Relaxed structures: Hf3P2S3

Biaxial strain was applied to Hf3P2S3 in the (0001) plane. Positive strain is tensile. Indices refer to the conventional cell of the ordered crystal (P-62m). The atoms and the rest of the lattice relaxed, so that the only stress is the imposed one.

Hf3P2S3 (P-62m), -0.5% biaxial strain in the (0001) plane, relaxed in PBE (GPAW):
{"group": "P-62m", "cell": {"a": 7.077, "c": 3.575}, "sites": [["Hf", "3g", 0, 0.4015, 0.5], ["P", "2c", "1/3", "2/3", 0], ["S", "3g", 0, 0.7521, 0.5]]}

Hf3P2S3 (P-62m), +0.5% biaxial strain in the (0001) plane, relaxed in PBE (GPAW):
{"group": "P-62m", "cell": {"a": 7.148, "c": 3.557}, "sites": [["Hf", "3g", 0, 0.4007, 0.5], ["P", "2c", "1/3", "2/3", 0], ["S", "3g", 0, 0.7497, 0.5]]}

Hf3P2S3 (P-62m), +1% biaxial strain in the (0001) plane, relaxed in PBE (GPAW):
{"group": "P-62m", "cell": {"a": 7.184, "c": 3.548}, "sites": [["Hf", "3g", 0, 0.4003, 0.5], ["P", "2c", "1/3", "2/3", 0], ["S", "3g", 0, 0.7485, 0.5]]}

Hf3P2S3 (P-62m), +1% biaxial strain in the (0001) plane, other dimensions held, relaxed in PBE (GPAW):
{"group": "P-62m", "cell": {"a": 7.184, "c": 3.566}, "sites": [["Hf", "3g", 0, 0.4003, 0.5], ["P", "2c", "1/3", "2/3", 0], ["S", "3g", 0, 0.7485, 0.5]]}
